Relaxed structures from a DFT study of HCl adsorbed on zinc-blende ZnS(110), with one H2S for each top Zn, a third of them split into SH and H

They can include metastable forms and reference structures, such as a clean host or a free molecule. Learned potentials proposed many of the starting structures, and made any amorphous part.

A slab (ClH13S36Zn30), relaxed in r2SCAN+rVV10 with the first 24 atoms held:
80
Lattice="11.3905 0 0 0 10.7391 0 0 0 27" pbc="T T F"
S 1.895 3.932 5.009
S 5.694 3.935 5.002
S 9.492 3.94 5
S 1.895 9.301 5.009
S 5.688 9.309 5
S 9.487 9.304 5.002
Zn 0.001 4.998 5.58
Zn 3.793 4.993 5.576
Zn 7.592 4.996 5.572
Zn 3.789 10.368 5.58
Zn 7.589 10.366 5.572
Zn 11.387 10.363 5.576
Zn 5.689 2.686 6.943
Zn 9.492 2.686 6.937
Zn 5.689 8.055 6.937
Zn 9.491 8.056 6.943
Zn 1.89 2.691 6.958
Zn 1.901 8.06 6.958
S 3.791 1.343 7.074
S 7.591 1.341 7.067
S 11.386 1.336 7.069
S -0.001 6.712 7.073
S 3.794 6.706 7.069
S 7.59 6.71 7.067
S 1.895 4.002 8.923
S 5.707 4.013 8.903
S 9.491 3.995 8.918
S 1.884 9.384 8.911
S 5.69 9.364 8.913
S 9.486 9.363 8.924
Zn 3.791 5.348 8.979
Zn 7.615 5.365 8.972
Zn 11.384 5.353 8.981
Zn 3.802 10.719 8.979
Zn 7.59 10.718 8.976
Zn 11.363 10.734 8.98
Zn 5.693 2.611 10.738
Zn 1.897 7.981 10.746
S 11.38 1.361 10.843
S 7.6 6.726 10.842
S 3.786 1.332 10.853
S 7.598 1.306 10.877
Zn 1.9 2.73 10.879
Zn 9.464 2.716 10.869
S 3.802 6.696 10.861
S 11.377 6.684 10.879
Zn 5.689 8.094 10.868
Zn 9.511 8.098 10.884
S 5.624 4.139 12.574
S 1.973 9.528 12.562
Zn 11.333 5.174 12.658
Zn 7.696 5.326 12.662
Zn 7.657 10.56 12.684
Zn 11.295 10.72 12.681
Zn 4.035 0.106 12.824
S 1.847 3.929 12.831
S 9.434 3.893 12.849
Zn 3.557 5.43 12.808
S 5.741 9.308 12.812
S 9.555 9.277 12.862
H 5.538 3.303 13.635
H 1.98 8.737 13.652
H 0.777 2.405 14.03
H 6.915 7.786 14.002
H 4.381 7.702 14.136
H 8.154 2.293 14.184
H 10.803 7.636 14.235
S 7.506 6.722 14.644
S 7.676 1.144 14.738
S 0.17 1.34 14.662
S 4.003 1.443 14.662
H 6.342 1.489 14.656
S 11.274 6.464 14.744
S 3.753 6.665 14.737
H 1.19 6.828 14.697
H 1.381 0.842 15.013
H 6.287 6.26 15.03
H 4.337 0.459 15.518
H 2.72 8.125 15.847
Cl 2.073 9.129 16.437

A slab (ClH13S36Zn30), relaxed in r2SCAN+rVV10 with the first 24 atoms held:
80
Lattice="11.3905 0 0 0 10.7391 0 0 0 27" pbc="T T F"
S 1.895 3.932 5.009
S 5.694 3.935 5.002
S 9.492 3.94 5
S 1.895 9.301 5.009
S 5.688 9.309 5
S 9.487 9.304 5.002
Zn 0.001 4.998 5.58
Zn 3.793 4.993 5.576
Zn 7.592 4.996 5.572
Zn 3.789 10.368 5.58
Zn 7.589 10.366 5.572
Zn 11.387 10.363 5.576
Zn 5.689 2.686 6.943
Zn 9.492 2.686 6.937
Zn 5.689 8.055 6.937
Zn 9.491 8.056 6.943
Zn 1.89 2.691 6.958
Zn 1.901 8.06 6.958
S 3.791 1.343 7.074
S 7.591 1.341 7.067
S 11.386 1.336 7.069
S -0.001 6.712 7.073
S 3.794 6.706 7.069
S 7.59 6.71 7.067
S 1.883 3.999 8.932
S 5.698 4.015 8.9
S 9.493 3.989 8.917
S 1.894 9.386 8.917
S 5.692 9.364 8.909
S 9.492 9.366 8.921
Zn 3.78 5.347 8.982
Zn 7.616 5.354 8.964
Zn 11.372 5.362 8.989
Zn 3.809 10.722 8.973
Zn 7.596 10.72 8.978
Zn 11.367 10.733 8.981
Zn 5.732 2.63 10.748
Zn 1.897 7.965 10.737
S 3.792 1.359 10.847
S 7.607 6.724 10.822
Zn 5.689 8.06 10.841
S 7.607 1.31 10.864
S 11.383 1.346 10.856
Zn 1.883 2.744 10.899
Zn 9.471 2.73 10.889
S 3.798 6.67 10.881
S 11.37 6.698 10.887
Zn 9.492 8.118 10.893
S 5.671 4.132 12.597
Zn 7.739 5.312 12.628
S 1.866 9.506 12.603
Zn 3.94 10.668 12.623
Zn 11.148 0.005 12.708
Zn 11.362 5.175 12.666
S 5.707 9.278 12.781
Zn 7.568 10.654 12.752
S 1.876 3.91 12.865
S 9.479 3.905 12.853
Zn 3.572 5.437 12.875
S 9.442 9.29 12.877
H 5.917 3.279 13.617
H 2.051 8.635 13.626
H 6.859 7.763 13.998
H 0.753 2.356 14.102
H 4.309 7.743 14.148
H 10.828 7.676 14.174
Cl 7.307 1.315 14.561
S 11.241 1.463 14.636
S 7.494 6.719 14.625
S 11.292 6.525 14.733
S 3.608 6.746 14.734
H 1.221 6.893 14.716
S 3.881 1.09 14.762
H 5.273 1.228 14.753
H 6.306 6.216 15.042
H 0.795 0.771 15.298
H 3.975 10.677 15.454
H 9.282 8.767 16.07
H 8.827 10.646 16.104
S 9.683 9.842 16.767

A slab (ClH13S36Zn30), relaxed in r2SCAN+rVV10 with the first 24 atoms held:
80
Lattice="11.3905 0 0 0 10.7391 0 0 0 27" pbc="T T F"
S 1.895 3.932 5.009
S 5.694 3.935 5.002
S 9.492 3.94 5
S 1.895 9.301 5.009
S 5.688 9.309 5
S 9.487 9.304 5.002
Zn 0.001 4.998 5.58
Zn 3.793 4.993 5.576
Zn 7.592 4.996 5.572
Zn 3.789 10.368 5.58
Zn 7.589 10.366 5.572
Zn 11.387 10.363 5.576
Zn 5.689 2.686 6.943
Zn 9.492 2.686 6.937
Zn 5.689 8.055 6.937
Zn 9.491 8.056 6.943
Zn 1.89 2.691 6.958
Zn 1.901 8.06 6.958
S 3.791 1.343 7.074
S 7.591 1.341 7.067
S 11.386 1.336 7.069
S -0.001 6.712 7.073
S 3.794 6.706 7.069
S 7.59 6.71 7.067
S 1.891 3.996 8.927
S 5.697 4.013 8.908
S 9.483 3.996 8.918
S 1.89 9.387 8.905
S 5.7 9.366 8.922
S 9.49 9.358 8.925
Zn 3.78 5.345 8.967
Zn 7.609 5.366 8.976
Zn 11.377 5.353 8.987
Zn 3.809 10.717 8.98
Zn 7.605 10.724 8.979
Zn 11.363 10.73 8.973
Zn 5.694 2.599 10.733
Zn 1.853 7.977 10.733
S 11.376 1.365 10.828
S 3.792 6.711 10.843
S 7.595 6.73 10.848
S 3.784 1.316 10.868
S 7.607 1.326 10.876
Zn 1.893 2.726 10.889
Zn 9.488 2.748 10.89
S 11.37 6.663 10.884
Zn 5.689 8.102 10.883
Zn 9.52 8.095 10.898
S 5.723 4.149 12.582
Zn 3.611 5.268 12.624
S 1.905 9.483 12.576
Zn 7.614 10.544 12.646
Zn 11.244 10.69 12.623
Zn 7.826 5.381 12.687
Zn 3.979 0.071 12.829
Zn 0.069 5.258 12.791
S 1.892 3.856 12.866
S 9.534 3.937 12.863
S 5.691 9.291 12.852
S 9.496 9.286 12.86
H 5.562 3.326 13.641
H 1.641 8.623 13.588
H 8.139 2.327 14.113
H 6.864 7.72 14.099
H 4.09 7.693 14.178
Cl 0.312 6.726 14.556
S 7.748 6.821 14.643
S 0.152 1.244 14.678
S 7.671 1.19 14.702
H 1.527 1.347 14.682
S 3.87 1.425 14.666
H 6.352 1.548 14.666
S 3.784 6.489 14.72
H 2.41 6.685 14.753
H 6.785 6.139 15.293
H 0.157 0.149 15.463
H 4.234 0.461 15.533
H 9.647 3.801 15.498
H 10.151 5.414 16.403
S 9.348 4.37 16.683
